Relaxed structures: P4/nmm BiOBr(001) on P63/mmc WS2(0001)

3 cells of BiOBr(001) on 5 of WS2(0001), with [110] along [1-100]; the film is strained by −1.2% and −4.9% in the plane and +4.8% along its normal. The learned potential PET-MAD placed the film on the substrate, for up to three pairs of terminations. DFT then relaxed up to 6 Å on each side of the interface, with the rest of the substrate held and the rest of the film rigid, and the same atoms of each slab alone.

The interface (18 Bi, 18 Br, 18 O, 40 S and 20 W atoms), relaxed in r2SCAN+rVV10:
114
Lattice="0 5.4861 0 -7.9185 -2.7431 0 0 0 61.44" pbc="T T F"
S -6.334 -1.83 6.789
S -7.917 0.913 6.789
S -4.75 0.913 6.789
S -1.582 0.913 6.789
S -3.166 3.656 6.789
W -4.752 -0.916 8.35
W -6.335 1.827 8.35
W -3.168 1.827 8.35
W -0.001 1.827 8.35
W -1.584 4.57 8.35
S -6.335 -1.829 9.912
S -4.751 0.914 9.912
S -1.584 0.914 9.912
S -3.167 3.657 9.912
S 0 3.657 9.912
S -4.751 -0.914 12.965
S -6.335 1.829 12.965
S -3.167 1.829 12.965
S 0 1.829 12.965
S -1.584 4.572 12.965
W -6.335 -1.829 14.527
W -4.751 0.914 14.527
W -1.584 0.914 14.527
W -3.167 3.657 14.527
W 0 3.657 14.527
S -4.751 -0.914 16.089
S -6.335 1.829 16.089
S -3.167 1.829 16.089
S 0 1.829 16.089
S -1.584 4.572 16.089
S -6.335 -1.829 19.175
S -4.751 0.914 19.175
S -1.584 0.914 19.175
S -3.167 3.657 19.175
S 0 3.657 19.175
W -4.751 -0.914 20.737
W -6.335 1.829 20.737
W -3.167 1.829 20.737
W 0 1.829 20.737
W -1.584 4.572 20.737
S -6.335 -1.829 22.299
S -4.751 0.914 22.299
S -1.584 0.914 22.299
S -3.167 3.657 22.299
S 0 3.657 22.299
S -7.917 -0.913 25.362
S -4.751 -0.916 25.364
S -6.333 1.827 25.364
S -3.168 1.829 25.363
S -1.583 4.574 25.362
W -6.335 -1.831 26.927
W -7.918 0.916 26.925
W -4.75 0.912 26.927
W -1.583 0.918 26.924
W -3.166 3.658 26.926
S -4.752 -0.922 28.489
S -6.332 1.823 28.489
S -3.166 1.829 28.489
S -0.001 1.833 28.488
S -1.582 4.58 28.485
Br -7.025 -2.286 31.758
Br -4.383 0.469 31.757
Br -1.745 3.178 31.755
Bi -7.024 0.452 33.388
Bi -1.746 0.454 33.388
Bi -4.385 3.194 33.387
O -5.706 -0.916 34.676
O -3.065 -0.919 34.677
O -5.704 1.827 34.675
O -3.065 1.824 34.674
O -0.427 1.822 34.674
O -0.426 4.565 34.676
Bi -7.024 -2.29 35.957
Bi -4.385 0.453 35.957
Bi -1.745 3.196 35.957
Br -7.024 0.453 37.587
Br -1.745 0.453 37.587
Br -4.385 3.196 37.587
Br -7.029 -2.287 40.29
Br -4.389 0.457 40.29
Br -1.75 3.2 40.29
Bi -7.03 0.456 41.916
Bi -1.751 0.456 41.916
Bi -4.39 3.199 41.916
O -5.708 -0.916 43.21
O -3.072 -0.917 43.209
O -5.711 1.826 43.209
O -3.069 1.827 43.21
O -0.432 1.826 43.209
O -0.429 4.57 43.21
Bi -7.024 -2.286 44.501
Bi -4.385 0.457 44.501
Bi -1.745 3.2 44.501
Br -7.024 0.453 46.127
Br -1.745 0.453 46.127
Br -4.385 3.196 46.127
Br -7.029 -2.287 48.829
Br -4.389 0.457 48.829
Br -1.75 3.2 48.829
Bi -7.03 0.46 50.448
Bi -1.751 0.46 50.448
Bi -4.391 3.203 50.448
O -5.71 -0.914 51.737
O -3.072 -0.913 51.738
O -5.711 1.83 51.738
O -3.071 1.83 51.737
O -0.432 1.83 51.738
O -0.431 4.573 51.737
Bi -7.029 -2.284 53.026
Bi -4.389 0.459 53.026
Bi -1.75 3.202 53.026
Br -7.029 0.457 54.684
Br -1.75 0.457 54.684
Br -4.389 3.2 54.684

The strained slab of P4/nmm BiOBr(001) alone (18 Bi, 18 Br and 18 O atoms), relaxed in r2SCAN+rVV10:
54
Lattice="0 5.4861 0 -7.9185 -2.7431 0 0 0 36" pbc="T T F"
Br -7.022 -2.292 6.533
Br -4.382 0.451 6.533
Br -1.743 3.194 6.533
Bi -7.022 0.451 8.179
Bi -1.743 0.451 8.179
Bi -4.383 3.194 8.179
O -5.703 -0.921 9.465
O -3.063 -0.92 9.465
O -5.703 1.823 9.465
O -3.063 1.823 9.465
O -0.423 1.823 9.465
O -0.424 4.566 9.465
Bi -1.743 3.194 10.75
Bi -7.022 -2.292 10.75
Bi -4.383 0.451 10.75
Br -7.022 0.45 12.376
Br -1.743 0.45 12.376
Br -4.383 3.193 12.376
Br -7.027 -2.289 15.079
Br -4.387 0.454 15.079
Br -1.748 3.197 15.079
Bi -7.028 0.454 16.705
Bi -1.749 0.454 16.705
Bi -4.388 3.197 16.705
O -5.707 -0.919 17.998
O -3.07 -0.919 17.997
O -5.709 1.824 17.997
O -3.067 1.824 17.998
O -0.43 1.824 17.997
O -0.427 4.567 17.998
Bi -7.022 -2.288 19.29
Bi -4.383 0.455 19.29
Bi -1.743 3.198 19.29
Br -7.022 0.45 20.915
Br -1.743 0.45 20.915
Br -4.383 3.193 20.915
Br -7.027 -2.289 23.618
Br -4.387 0.454 23.618
Br -1.748 3.197 23.618
Bi -7.028 0.458 25.236
Bi -1.749 0.458 25.236
Bi -4.389 3.201 25.236
O -5.708 -0.916 26.526
O -3.07 -0.916 26.526
O -5.71 1.827 26.526
O -3.069 1.827 26.526
O -0.43 1.827 26.526
O -0.429 4.57 26.526
Bi -7.027 -2.287 27.815
Bi -4.388 0.456 27.815
Bi -1.748 3.199 27.815
Br -7.027 0.454 29.473
Br -1.748 0.454 29.473
Br -4.387 3.197 29.473
